Relaxed structures from a DFT study of N on S's site in free-standing monolayer 2H-WS2

They can include metastable forms and reference structures, such as a clean host or a free molecule. Learned potentials proposed many of the starting structures, and made any amorphous part.

A slab (NS71W36, charge +2, net moment 1 μB), relaxed in r2SCAN+rVV10:
108
Lattice="19.0199 0 0 -9.5099 16.4717 0 0 0 19" pbc="T T F"
S 0.002 1.829 7.811
S 3.181 1.827 8.019
S 6.351 1.83 8.049
S 15.839 1.831 8.019
S -1.59 4.584 8.019
S 1.59 4.589 8.02
S 4.762 4.576 8.048
S 14.265 4.576 8.047
S 0.003 7.34 8.032
S 3.171 7.329 8.049
S -1.588 10.071 8.05
S -6.335 12.802 8.05
S 6.332 12.807 8.049
S 9.513 12.806 8.048
S -7.917 15.549 8.02
S -4.734 15.545 8.035
S 4.74 15.545 8.032
S 7.916 15.545 8.021
S 1.579 15.557 8.05
S 9.513 1.83 8.057
S 12.669 1.826 8.051
S 7.925 4.575 8.059
S 11.094 4.58 8.059
S -3.172 7.332 8.051
S 6.342 7.324 8.059
S 9.514 7.319 8.064
S 12.676 7.319 8.059
S -4.753 10.064 8.057
S 1.586 10.076 8.051
S 4.76 10.064 8.055
S 7.924 10.062 8.059
S 11.095 10.067 8.059
S -3.164 12.81 8.05
S 0.003 12.81 8.051
S 3.162 12.805 8.051
S -1.581 15.552 8.05
W -0.001 0.085 9.529
W -1.509 2.701 9.527
W 1.512 2.703 9.528
W 6.343 0.001 9.609
W 15.844 0 9.579
W 4.747 2.734 9.597
W 7.929 2.743 9.62
W 11.096 2.75 9.62
W 14.271 2.736 9.597
W -3.158 5.49 9.597
W -0.003 5.496 9.579
W 3.163 5.489 9.597
W 6.336 5.491 9.619
W 9.507 5.487 9.626
W 12.69 5.485 9.619
W -1.577 8.237 9.609
W 1.583 8.242 9.608
W 4.751 8.234 9.619
W 7.928 8.234 9.625
W 11.097 8.241 9.626
W 14.261 8.233 9.62
W -6.336 10.979 9.62
W -3.168 10.986 9.618
W -0.005 10.98 9.616
W 3.175 10.978 9.618
W 6.34 10.986 9.619
W 9.508 10.985 9.619
W -7.919 13.739 9.597
W -4.754 13.724 9.609
W -1.579 13.723 9.616
W 1.584 13.731 9.616
W 4.749 13.726 9.609
W 7.922 13.732 9.597
W -6.333 16.467 9.58
W -0.003 16.468 9.618
W 3.173 16.464 9.609
N 0.005 1.828 10.483
S 3.115 1.826 11.122
S 15.905 1.829 11.122
S -1.556 4.528 11.122
S 1.557 4.533 11.12
S -7.949 15.606 11.123
S 7.947 15.601 11.12
S 6.33 1.828 11.172
S 9.513 1.827 11.184
S 12.69 1.823 11.17
S 4.74 4.563 11.165
S 7.918 4.571 11.186
S 11.101 4.576 11.186
S 14.287 4.563 11.166
S -3.159 7.315 11.17
S 0.003 7.312 11.165
S 3.158 7.312 11.171
S 6.335 7.32 11.185
S 9.513 7.319 11.189
S 12.683 7.316 11.186
S -4.75 10.065 11.184
S -1.586 10.063 11.18
S 1.584 10.068 11.178
S 4.757 10.065 11.184
S 7.923 10.07 11.185
S 11.095 10.075 11.186
S -6.343 12.821 11.172
S -3.169 12.816 11.18
S 0.004 12.809 11.181
S 3.168 12.811 11.178
S 6.341 12.826 11.172
S 9.513 12.831 11.165
S -4.758 15.559 11.164
S -1.588 15.554 11.18
S 1.587 15.559 11.18
S 4.764 15.558 11.165

A slab (NS71W36, charge +1), relaxed in r2SCAN+rVV10:
108
Lattice="19.0199 0 0 -9.5099 16.4717 0 0 0 19" pbc="T T F"
S 0.001 1.83 7.812
S 3.183 1.828 8.021
S 15.838 1.828 8.021
S -1.589 4.587 8.021
S 1.591 4.587 8.021
S 4.76 4.577 8.049
S 14.262 4.578 8.049
S 0.001 7.342 8.034
S 9.511 12.807 8.049
S -7.916 15.546 8.021
S -4.736 15.546 8.034
S 4.737 15.546 8.034
S 7.918 15.546 8.021
S 6.351 1.827 8.051
S 9.511 1.831 8.057
S 12.671 1.827 8.051
S 7.928 4.577 8.06
S 11.094 4.577 8.06
S -3.172 7.331 8.051
S 3.174 7.331 8.051
S 6.343 7.321 8.06
S 9.511 7.321 8.065
S 12.678 7.322 8.06
S -4.755 10.065 8.057
S -1.585 10.073 8.051
S 1.587 10.073 8.051
S 4.757 10.065 8.057
S 7.926 10.063 8.06
S 11.095 10.063 8.06
S -6.332 12.804 8.051
S -3.163 12.807 8.051
S 0.001 12.811 8.052
S 3.165 12.807 8.051
S 6.333 12.804 8.051
S -1.577 15.553 8.051
S 1.579 15.553 8.051
W 0.001 0.085 9.528
W -1.511 2.703 9.528
W 1.512 2.702 9.528
W 9.511 -0.001 9.618
W 4.751 2.737 9.597
W 7.926 2.745 9.619
W 11.096 2.745 9.619
W 14.271 2.737 9.597
W -3.159 5.489 9.597
W 0.001 5.498 9.579
W 3.161 5.49 9.597
W 6.336 5.488 9.619
W 9.511 5.489 9.626
W 12.686 5.488 9.619
W -4.754 8.236 9.619
W -1.582 8.239 9.609
W 1.583 8.239 9.609
W 4.756 8.236 9.619
W 7.925 8.236 9.626
W 11.097 8.236 9.626
W -6.339 10.981 9.619
W -3.169 10.981 9.618
W 0.001 10.983 9.616
W 3.17 10.981 9.618
W 6.34 10.981 9.619
W 9.511 10.987 9.619
W -7.92 13.735 9.597
W -4.75 13.726 9.609
W -1.582 13.725 9.616
W 1.584 13.725 9.616
W 4.751 13.726 9.609
W 7.921 13.735 9.597
W -6.333 16.468 9.579
W -3.167 16.467 9.609
W 3.169 16.467 9.609
W 6.334 16.468 9.579
N 0 1.83 10.48
S 3.119 1.827 11.12
S 15.904 1.827 11.12
S -1.555 4.531 11.12
S 1.557 4.531 11.12
S -7.948 15.603 11.12
S 7.949 15.603 11.12
S 6.331 1.825 11.17
S 9.511 1.828 11.183
S 12.691 1.825 11.17
S 4.738 4.565 11.164
S 7.921 4.573 11.185
S 11.101 4.573 11.185
S 14.283 4.565 11.164
S -3.159 7.314 11.17
S 0.001 7.314 11.163
S 3.161 7.314 11.17
S 6.336 7.318 11.185
S 9.511 7.321 11.188
S 12.685 7.318 11.185
S -4.753 10.067 11.183
S -1.583 10.065 11.178
S 1.584 10.065 11.178
S 4.754 10.067 11.183
S 7.926 10.071 11.185
S 11.095 10.071 11.185
S -6.34 12.823 11.17
S -3.169 12.813 11.178
S 0.001 12.811 11.18
S 3.171 12.813 11.178
S 6.342 12.822 11.17
S 9.511 12.832 11.164
S -4.759 15.56 11.163
S -1.585 15.555 11.178
S 1.587 15.555 11.178
S 4.761 15.559 11.163

A slab (NS71W36, net moment 1 μB), relaxed in r2SCAN+rVV10:
108
Lattice="19.0199 0 0 -9.5099 16.4717 0 0 0 19" pbc="T T F"
S 0.001 1.83 7.817
S 3.179 1.831 8.008
S 6.346 1.83 8.043
S 12.676 1.83 8.043
S 15.842 1.831 8.008
S -1.59 4.582 8.008
S 1.591 4.581 8.008
S 4.76 4.577 8.04
S 14.262 4.578 8.04
S -3.172 7.325 8.043
S 0.001 7.334 8.028
S 3.173 7.325 8.043
S -1.585 10.07 8.047
S 1.587 10.069 8.047
S -6.337 12.807 8.043
S -3.167 12.808 8.047
S 0.001 12.811 8.049
S 3.168 12.808 8.047
S 6.338 12.807 8.043
S 9.511 12.807 8.04
S -7.921 15.549 8.008
S -4.743 15.55 8.028
S 4.744 15.55 8.028
S 7.923 15.548 8.008
S -1.58 15.555 8.047
S 1.582 15.555 8.047
S 9.511 1.832 8.052
S 7.927 4.576 8.055
S 11.094 4.576 8.055
S 6.342 7.321 8.055
S 9.511 7.321 8.059
S 12.679 7.321 8.055
S -4.756 10.065 8.053
S 4.757 10.065 8.052
S 7.926 10.064 8.055
S 11.095 10.064 8.055
W 0.001 0.085 9.52
W -1.51 2.702 9.52
W 1.512 2.702 9.52
W 3.168 0.001 9.57
W 6.338 -0.001 9.603
W 9.511 0 9.612
W 12.684 -0.001 9.603
W 15.853 0.001 9.57
W 4.745 2.741 9.591
W 7.923 2.744 9.614
W 11.099 2.744 9.614
W 14.276 2.741 9.591
W -3.161 5.483 9.591
W 0.001 5.488 9.57
W 3.162 5.483 9.591
W 6.336 5.488 9.613
W 9.511 5.489 9.62
W 12.685 5.488 9.613
W -4.752 8.233 9.614
W -1.582 8.233 9.603
W 1.583 8.233 9.603
W 4.753 8.233 9.614
W 7.925 8.236 9.62
W 11.097 8.236 9.62
W -6.34 10.984 9.614
W -3.17 10.981 9.612
W 0.001 10.981 9.611
W 3.171 10.981 9.612
W 6.341 10.984 9.614
W 9.511 10.986 9.613
W -7.926 13.737 9.591
W -4.755 13.729 9.603
W -1.584 13.726 9.611
W 1.586 13.726 9.611
W 4.756 13.729 9.603
W 7.928 13.737 9.591
N 0 1.83 10.51
S 3.109 1.83 11.12
S 15.912 1.83 11.12
S -1.554 4.522 11.12
S 1.555 4.522 11.12
S -7.955 15.609 11.12
S 7.956 15.609 11.12
S 6.323 1.828 11.166
S 9.511 1.829 11.176
S 12.698 1.828 11.165
S 4.737 4.564 11.161
S 7.92 4.572 11.179
S 11.101 4.572 11.179
S 14.284 4.564 11.161
S -3.158 7.306 11.166
S 0.001 7.303 11.156
S 3.16 7.306 11.166
S 6.335 7.317 11.179
S 9.511 7.321 11.183
S 12.686 7.317 11.179
S -4.754 10.066 11.176
S -1.583 10.061 11.171
S 1.585 10.061 11.171
S 4.755 10.066 11.176
S 7.926 10.072 11.179
S 11.095 10.072 11.179
S -6.346 12.827 11.166
S -3.173 12.815 11.172
S 0.001 12.811 11.174
S 3.174 12.815 11.171
S 6.347 12.827 11.165
S 9.511 12.833 11.161
S -4.77 15.565 11.156
S -1.589 15.558 11.171
S 1.591 15.558 11.171
S 4.771 15.565 11.156

A slab (NS71W36, charge +1), relaxed in HSE06:
108
Lattice="18.9535 0 0 -9.4768 16.4142 0 0 0 19" pbc="T T F"
S 0 1.824 7.82
S 3.174 1.82 8.025
S 15.78 1.819 8.024
S -1.583 4.574 8.024
S 1.583 4.574 8.025
S 4.741 4.561 8.05
S 14.212 4.561 8.05
S 0 7.32 8.035
S 9.477 12.763 8.05
S -7.886 15.491 8.025
S -4.717 15.49 8.035
S 4.717 15.49 8.035
S 7.887 15.491 8.025
S 6.329 1.82 8.051
S 9.477 1.825 8.057
S 12.625 1.821 8.051
S 7.899 4.561 8.06
S 11.055 4.561 8.06
S -3.162 7.306 8.051
S 3.162 7.307 8.051
S 6.32 7.296 8.06
S 9.477 7.295 8.064
S 12.633 7.296 8.06
S -4.74 10.03 8.057
S -1.58 10.039 8.051
S 1.581 10.039 8.051
S 4.74 10.03 8.057
S 7.898 10.028 8.06
S 11.056 10.028 8.06
S -6.309 12.758 8.051
S -3.152 12.762 8.051
S 0 12.766 8.052
S 3.153 12.762 8.051
S 6.31 12.758 8.051
S -1.572 15.499 8.051
S 1.572 15.499 8.051
W 0 0.082 9.529
W -1.508 2.694 9.528
W 1.508 2.694 9.529
W 9.477 0 9.614
W 4.735 2.727 9.595
W 7.898 2.735 9.615
W 11.056 2.735 9.615
W 14.219 2.727 9.594
W -3.149 5.472 9.594
W 0 5.484 9.577
W 3.149 5.473 9.594
W 6.313 5.468 9.615
W 9.477 5.471 9.621
W 12.641 5.468 9.615
W -4.738 8.207 9.616
W -1.578 8.212 9.605
W 1.578 8.212 9.605
W 4.739 8.208 9.616
W 7.897 8.207 9.622
W 11.057 8.207 9.622
W -6.317 10.942 9.616
W -3.159 10.943 9.614
W 0 10.945 9.612
W 3.159 10.943 9.614
W 6.318 10.942 9.616
W 9.477 10.949 9.615
W -7.891 13.686 9.595
W -4.733 13.677 9.605
W -1.577 13.677 9.612
W 1.578 13.677 9.612
W 4.733 13.677 9.605
W 7.892 13.686 9.594
W -6.307 16.408 9.577
W -3.155 16.41 9.605
W 3.155 16.41 9.605
W 6.307 16.408 9.577
N 0 1.824 10.466
S 3.113 1.818 11.113
S 15.841 1.817 11.113
S -1.551 4.522 11.113
S 1.551 4.523 11.113
S -7.915 15.545 11.114
S 7.915 15.545 11.113
S 6.31 1.818 11.162
S 9.477 1.822 11.175
S 12.644 1.818 11.162
S 4.721 4.549 11.157
S 14.233 4.549 11.157
S 7.893 4.557 11.176
S 11.061 4.557 11.176
S -3.15 7.29 11.162
S 0 7.294 11.156
S 3.15 7.291 11.162
S 6.314 7.292 11.176
S 9.477 7.295 11.18
S 12.64 7.292 11.176
S -4.737 10.031 11.175
S -1.578 10.031 11.17
S 1.578 10.031 11.17
S 4.737 10.031 11.175
S 7.898 10.036 11.176
S 11.056 10.036 11.176
S -6.317 12.776 11.162
S -3.158 12.767 11.17
S 0 12.766 11.172
S 3.158 12.767 11.17
S 6.317 12.776 11.162
S 9.477 12.787 11.157
S -4.739 15.503 11.156
S -1.579 15.501 11.17
S 1.58 15.501 11.17
S 4.739 15.503 11.156

A slab (NS71W36, net moment 1 μB), relaxed in HSE06:
108
Lattice="18.9535 0 0 -9.4768 16.4142 0 0 0 19" pbc="T T F"
S 0 1.824 7.826
S 3.168 1.824 8.008
S 6.323 1.824 8.042
S 12.631 1.824 8.042
S 15.786 1.824 8.007
S -1.584 4.567 8.007
S 1.585 4.567 8.008
S 4.742 4.561 8.039
S 14.211 4.562 8.039
S -3.161 7.299 8.042
S 0 7.31 8.027
S 3.162 7.299 8.042
S -1.58 10.035 8.046
S 1.581 10.035 8.047
S -6.315 12.762 8.042
S -3.156 12.764 8.046
S 0 12.766 8.048
S 3.156 12.763 8.047
S 6.316 12.762 8.042
S 9.477 12.762 8.039
S -7.893 15.494 8.007
S -4.725 15.495 8.027
S -1.575 15.501 8.046
S 1.576 15.501 8.047
S 4.726 15.495 8.027
S 7.893 15.494 8.008
S 9.477 1.826 8.052
S 7.899 4.561 8.055
S 11.055 4.561 8.055
S 6.32 7.296 8.055
S 9.477 7.295 8.059
S 12.634 7.296 8.055
S -4.74 10.03 8.052
S 4.74 10.03 8.052
S 7.898 10.029 8.055
S 11.056 10.029 8.054
W 0 0.081 9.517
W -1.509 2.695 9.516
W 1.51 2.695 9.517
W 3.158 0 9.566
W 6.315 -0.001 9.598
W 9.477 0 9.607
W 12.638 -0.001 9.598
W 15.795 0 9.566
W 4.728 2.732 9.586
W 7.894 2.735 9.609
W 11.059 2.735 9.609
W 14.226 2.732 9.586
W -3.151 5.464 9.586
W 0 5.47 9.566
W 3.151 5.464 9.586
W 6.313 5.469 9.608
W 9.477 5.47 9.615
W 12.64 5.469 9.608
W -4.736 8.205 9.609
W -1.577 8.205 9.598
W 1.578 8.205 9.598
W 4.736 8.205 9.609
W 7.897 8.207 9.615
W 11.057 8.207 9.615
W -6.318 10.946 9.609
W -3.159 10.942 9.607
W 0 10.942 9.606
W 3.16 10.942 9.607
W 6.319 10.946 9.609
W 9.477 10.948 9.608
W -7.899 13.689 9.586
W -4.739 13.681 9.598
W -1.579 13.678 9.606
W 1.58 13.678 9.606
W 4.739 13.681 9.598
W 7.9 13.689 9.586
N 0 1.823 10.499
S 3.101 1.822 11.111
S 15.853 1.823 11.111
S -1.549 4.509 11.111
S 1.549 4.509 11.111
S 0 7.279 11.146
S -4.752 15.51 11.146
S 4.753 15.51 11.146
S -7.925 15.553 11.111
S 7.926 15.553 11.111
S 6.301 1.821 11.156
S 9.477 1.823 11.167
S 12.653 1.822 11.156
S 4.72 4.548 11.152
S 14.234 4.549 11.152
S 7.892 4.556 11.169
S 11.062 4.556 11.169
S -3.148 7.281 11.156
S 3.149 7.281 11.156
S 6.312 7.292 11.169
S 9.477 7.295 11.174
S 12.641 7.292 11.169
S -4.738 10.031 11.167
S -1.578 10.026 11.162
S 1.579 10.026 11.162
S 4.738 10.031 11.167
S 7.898 10.037 11.169
S 11.056 10.037 11.169
S -6.324 12.782 11.156
S -3.163 12.77 11.162
S 0 12.766 11.164
S 3.163 12.77 11.162
S 6.325 12.782 11.156
S 9.477 12.788 11.152
S -1.584 15.504 11.162
S 1.584 15.504 11.162

A slab (NS71W36, charge -1), relaxed in r2SCAN+rVV10:
108
Lattice="19.0199 0 0 -9.5099 16.4717 0 0 0 19" pbc="T T F"
S 0 1.83 7.815
S 3.17 1.838 8.006
S 6.34 1.831 8.044
S 12.681 1.831 8.043
S 15.851 1.838 8.006
S -1.591 4.571 8.006
S 1.593 4.571 8.006
S 4.763 4.579 8.039
S 14.259 4.579 8.039
S -3.17 7.319 8.044
S 0.001 7.324 8.031
S 3.172 7.319 8.044
S -6.341 12.811 8.044
S 6.342 12.811 8.043
S 9.511 12.803 8.039
S -7.932 15.552 8.006
S -4.752 15.555 8.031
S 4.753 15.554 8.03
S 7.933 15.552 8.006
S 9.511 1.831 8.056
S 7.927 4.575 8.058
S 11.094 4.575 8.058
S 6.341 7.322 8.058
S 9.511 7.32 8.063
S 12.68 7.322 8.058
S -4.755 10.065 8.056
S -1.585 10.066 8.051
S 1.586 10.066 8.051
S 4.756 10.065 8.056
S 7.925 10.064 8.058
S 11.097 10.064 8.058
S -3.169 12.81 8.052
S 0.001 12.811 8.053
S 3.17 12.81 8.051
S -1.584 15.557 8.051
S 1.585 15.556 8.051
W 0 0.103 9.52
W -1.496 2.694 9.52
W 1.496 2.693 9.52
W 3.157 0.007 9.571
W 6.332 0.001 9.605
W 9.511 0 9.615
W 12.689 0.001 9.605
W 15.864 0.007 9.57
W 4.742 2.748 9.593
W 7.92 2.742 9.616
W 11.101 2.742 9.616
W 14.279 2.748 9.592
W 0.001 5.475 9.571
W 3.167 5.477 9.593
W 6.337 5.488 9.615
W 9.511 5.488 9.623
W 12.684 5.488 9.615
W 15.855 5.477 9.592
W -4.749 8.232 9.616
W -1.581 8.227 9.605
W 1.583 8.227 9.605
W 4.75 8.232 9.616
W 7.924 8.236 9.623
W 11.097 8.236 9.623
W -6.34 10.987 9.616
W -3.17 10.981 9.615
W 0.001 10.979 9.614
W 3.171 10.981 9.615
W 6.341 10.987 9.616
W 9.511 10.985 9.615
W -4.76 13.733 9.605
W -1.586 13.727 9.614
W 1.587 13.727 9.614
W 4.762 13.733 9.605
W 7.935 13.736 9.592
W 11.086 13.736 9.592
N 0 1.83 10.565
S 3.096 1.838 11.126
S 15.925 1.838 11.125
S -1.554 4.506 11.125
S 1.556 4.506 11.125
S -7.969 15.616 11.125
S 7.97 15.616 11.125
S 6.316 1.83 11.169
S 9.511 1.829 11.178
S 12.705 1.83 11.168
S 4.738 4.565 11.163
S 7.92 4.571 11.18
S 11.102 4.571 11.18
S 14.283 4.565 11.163
S -3.157 7.299 11.169
S 0.001 7.29 11.156
S 3.159 7.299 11.169
S 6.334 7.317 11.18
S 9.511 7.32 11.185
S 12.687 7.317 11.18
S -4.754 10.066 11.178
S -1.583 10.056 11.173
S 1.585 10.056 11.173
S 4.755 10.066 11.178
S 7.925 10.073 11.18
S 11.096 10.073 11.18
S -6.352 12.832 11.169
S -3.177 12.817 11.173
S 0.001 12.811 11.176
S 3.178 12.817 11.173
S 6.353 12.832 11.168
S 9.511 12.831 11.163
S -4.781 15.572 11.156
S -1.593 15.56 11.173
S 1.594 15.56 11.173
S 4.782 15.572 11.156

A slab (NS71W36, charge -1), relaxed in HSE06:
108
Lattice="18.9535 0 0 -9.4768 16.4142 0 0 0 19" pbc="T T F"
S 0 1.823 7.823
S 3.157 1.832 8.008
S 6.317 1.826 8.045
S 12.637 1.825 8.046
S 15.796 1.831 8.009
S -1.586 4.554 8.009
S 1.586 4.554 8.009
S 4.746 4.564 8.04
S 14.208 4.563 8.041
S -3.16 7.293 8.046
S 0 7.299 8.033
S 3.16 7.294 8.045
S -6.32 12.766 8.045
S 6.32 12.766 8.046
S 9.477 12.758 8.041
S -7.905 15.499 8.008
S -4.735 15.5 8.032
S 4.735 15.5 8.033
S 7.905 15.499 8.009
S 9.477 1.825 8.057
S 7.9 4.56 8.059
S 11.055 4.559 8.059
S 6.319 7.297 8.059
S 9.477 7.295 8.064
S 12.635 7.296 8.059
S -4.739 10.03 8.058
S -1.58 10.031 8.053
S 1.58 10.031 8.053
S 4.74 10.03 8.058
S 7.896 10.029 8.059
S 11.057 10.029 8.059
S -3.159 12.765 8.053
S 0 12.767 8.055
S 3.159 12.766 8.053
S -1.579 15.503 8.053
S 1.579 15.503 8.053
W 0.001 0.101 9.519
W -1.492 2.685 9.519
W 1.491 2.685 9.519
W 3.147 0.007 9.567
W 6.309 0.002 9.601
W 9.477 0.001 9.612
W 12.644 0.002 9.602
W 15.807 0.007 9.569
W 4.725 2.74 9.589
W 7.892 2.733 9.612
W 11.062 2.733 9.613
W 14.229 2.739 9.59
W 0 5.457 9.568
W 3.156 5.458 9.589
W 6.315 5.47 9.611
W 9.477 5.47 9.619
W 12.639 5.469 9.612
W 15.798 5.458 9.59
W -4.733 8.203 9.613
W -1.577 8.198 9.602
W 1.577 8.199 9.602
W 4.734 8.204 9.613
W 7.896 8.208 9.619
W 11.058 8.208 9.62
W -6.318 10.949 9.613
W -3.159 10.942 9.612
W 0 10.941 9.611
W 3.16 10.943 9.612
W 6.319 10.949 9.613
W 9.477 10.946 9.612
W -4.744 13.685 9.601
W -1.581 13.679 9.611
W 1.581 13.679 9.611
W 4.744 13.685 9.602
W 7.907 13.688 9.59
W 11.046 13.688 9.589
N 0.001 1.824 10.558
S 3.086 1.832 11.118
S 15.868 1.832 11.119
S -1.55 4.492 11.118
S 1.551 4.492 11.118
S 0 7.265 11.148
S -4.764 15.517 11.148
S 4.764 15.517 11.149
S -7.941 15.561 11.117
S 7.942 15.561 11.118
S 6.293 1.825 11.16
S 9.477 1.823 11.169
S 12.66 1.824 11.161
S 4.722 4.55 11.155
S 14.232 4.549 11.156
S 7.892 4.555 11.172
S 11.062 4.555 11.173
S -3.147 7.273 11.161
S 3.148 7.274 11.16
S 6.312 7.292 11.172
S 9.477 7.295 11.177
S 12.642 7.292 11.173
S -4.738 10.031 11.169
S -1.578 10.021 11.165
S 1.579 10.022 11.165
S 4.738 10.031 11.17
S 7.897 10.038 11.173
S 11.057 10.038 11.172
S -6.33 12.787 11.16
S -3.167 12.772 11.165
S 0 12.767 11.168
S 3.166 12.772 11.165
S 6.331 12.787 11.161
S 9.477 12.786 11.155
S -1.588 15.506 11.165
S 1.588 15.506 11.165

A slab (NS71W36, charge -2, net moment 1 μB), relaxed in r2SCAN+rVV10:
108
Lattice="19.0199 0 0 -9.5099 16.4717 0 0 0 19" pbc="T T F"
S 0.002 1.829 7.811
S 3.173 1.839 8.007
S 6.341 1.831 8.049
S 12.681 1.831 8.048
S 15.849 1.838 8.006
S -1.591 4.573 8.006
S 1.593 4.571 8.008
S 4.764 4.579 8.045
S 14.259 4.578 8.045
S -3.171 7.32 8.048
S 0.002 7.324 8.036
S 3.173 7.32 8.048
S -6.34 12.811 8.049
S 6.342 12.81 8.048
S 9.511 12.801 8.045
S -7.933 15.551 8.008
S -4.75 15.553 8.035
S 4.753 15.553 8.035
S 7.934 15.552 8.008
S 9.512 1.831 8.064
S 7.929 4.576 8.066
S 11.093 4.575 8.066
S 6.341 7.322 8.067
S 9.511 7.32 8.072
S 12.68 7.322 8.066
S -4.755 10.064 8.064
S -1.584 10.067 8.058
S 1.586 10.066 8.059
S 4.757 10.064 8.064
S 7.925 10.064 8.067
S 11.096 10.063 8.067
S -3.17 12.81 8.059
S 0.001 12.81 8.061
S 3.171 12.81 8.059
S -1.583 15.557 8.059
S 1.584 15.556 8.058
W 0.001 0.106 9.518
W -1.494 2.693 9.515
W 1.495 2.692 9.517
W 3.157 0.008 9.57
W 6.33 0.002 9.608
W 9.512 -0.001 9.62
W 12.69 0.002 9.608
W 15.865 0.009 9.57
W 4.743 2.747 9.594
W 7.918 2.742 9.621
W 11.104 2.743 9.621
W 14.279 2.746 9.593
W -3.164 5.478 9.594
W 0.001 5.473 9.57
W 3.166 5.478 9.595
W 6.337 5.487 9.62
W 9.511 5.489 9.629
W 12.685 5.487 9.619
W -4.747 8.23 9.621
W -1.583 8.226 9.608
W 1.586 8.226 9.608
W 4.748 8.231 9.621
W 7.926 8.235 9.629
W 11.097 8.235 9.629
W -6.339 10.989 9.621
W -3.169 10.979 9.62
W 0.001 10.979 9.619
W 3.172 10.98 9.62
W 6.34 10.989 9.621
W 9.511 10.985 9.62
W -4.762 13.734 9.608
W -1.585 13.726 9.619
W 1.587 13.727 9.619
W 4.765 13.732 9.608
W 7.934 13.736 9.595
W 11.087 13.737 9.594
N 0 1.831 10.56
S 3.095 1.84 11.122
S 15.927 1.839 11.121
S -1.554 4.505 11.121
S 1.555 4.504 11.122
S -7.971 15.618 11.121
S 7.973 15.618 11.122
S 6.314 1.83 11.169
S 9.512 1.828 11.179
S 12.708 1.83 11.169
S 4.737 4.563 11.163
S 7.92 4.571 11.184
S 11.102 4.57 11.183
S 14.286 4.563 11.162
S -3.157 7.297 11.17
S 0.001 7.287 11.154
S 3.158 7.298 11.171
S 6.332 7.316 11.183
S 9.511 7.319 11.189
S 12.689 7.316 11.183
S -4.753 10.064 11.18
S -1.583 10.056 11.175
S 1.584 10.055 11.175
S 4.755 10.065 11.18
S 7.925 10.074 11.183
S 11.096 10.073 11.183
S -6.352 12.834 11.17
S -3.178 12.817 11.174
S 0.001 12.81 11.178
S 3.18 12.818 11.174
S 6.354 12.834 11.17
S 9.511 12.832 11.163
S -4.783 15.572 11.155
S -1.593 15.561 11.174
S 1.595 15.56 11.174
S 4.785 15.572 11.154

A slab (NS71W36, charge +1), relaxed in rev-vdW-DF2:
108
Lattice="19.0394 0 0 -9.5197 16.4886 0 0 0 19" pbc="T T F"
S 0 1.832 7.804
S 3.187 1.83 8.008
S 6.357 1.829 8.034
S 9.52 1.834 8.039
S 12.683 1.83 8.034
S 15.853 1.83 8.008
S -1.591 4.593 8.008
S 1.591 4.593 8.008
S 4.764 4.583 8.033
S 7.935 4.582 8.042
S 11.104 4.582 8.042
S 14.275 4.583 8.033
S -3.176 7.338 8.034
S 0 7.35 8.018
S 3.176 7.339 8.034
S 6.349 7.329 8.042
S 9.52 7.328 8.046
S 12.69 7.329 8.042
S -4.761 10.076 8.039
S -1.588 10.083 8.033
S 1.588 10.083 8.033
S 4.761 10.076 8.039
S 7.934 10.074 8.042
S 11.106 10.074 8.042
S -6.339 12.817 8.035
S -3.167 12.82 8.033
S 0 12.824 8.034
S 3.168 12.82 8.033
S 6.339 12.817 8.034
S 9.52 12.82 8.033
S -7.925 15.562 8.008
S -4.742 15.562 8.018
S -1.58 15.57 8.033
S 1.58 15.57 8.033
S 4.741 15.562 8.018
S 7.925 15.562 8.008
W 0 0.079 9.531
W -1.518 2.709 9.53
W 1.518 2.708 9.53
W 9.52 0 9.613
W 4.756 2.741 9.595
W 7.934 2.748 9.615
W 11.106 2.748 9.615
W 14.284 2.741 9.595
W -3.165 5.496 9.595
W 0 5.505 9.577
W 3.165 5.497 9.595
W 6.343 5.494 9.614
W 9.52 5.496 9.62
W 12.697 5.494 9.615
W -4.76 8.245 9.615
W -1.585 8.249 9.605
W 1.584 8.249 9.605
W 4.76 8.245 9.615
W 7.933 8.245 9.62
W 11.107 8.245 9.621
W -6.346 10.992 9.615
W -3.173 10.992 9.613
W 0 10.994 9.611
W 3.173 10.992 9.613
W 6.346 10.992 9.615
W 9.52 10.997 9.615
W -7.928 13.747 9.595
W -4.755 13.74 9.605
W -1.585 13.74 9.611
W 1.585 13.74 9.611
W 4.755 13.74 9.605
W 7.928 13.748 9.595
W -6.339 16.484 9.577
W -3.171 16.485 9.605
W 3.17 16.485 9.605
W 6.338 16.484 9.577
N 0 1.832 10.48
S 3.126 1.829 11.132
S 15.914 1.828 11.132
S -1.56 4.541 11.132
S 1.56 4.541 11.132
S -7.954 15.615 11.132
S 7.953 15.615 11.132
S 6.338 1.827 11.179
S 9.52 1.831 11.191
S 12.701 1.827 11.179
S 4.744 4.571 11.174
S 7.929 4.578 11.193
S 11.11 4.578 11.193
S 14.295 4.571 11.174
S -3.165 7.323 11.179
S 0 7.325 11.173
S 3.165 7.324 11.179
S 6.343 7.326 11.193
S 9.52 7.328 11.196
S 12.697 7.326 11.193
S -4.759 10.077 11.191
S -1.585 10.077 11.186
S 1.585 10.077 11.186
S 4.758 10.077 11.191
S 7.933 10.081 11.193
S 11.106 10.081 11.193
S -6.346 12.834 11.179
S -3.172 12.826 11.186
S 0 12.824 11.188
S 3.172 12.826 11.186
S 6.346 12.834 11.179
S 9.52 12.842 11.174
S -4.763 15.575 11.173
S -1.587 15.571 11.186
S 1.587 15.571 11.186
S 4.763 15.574 11.173
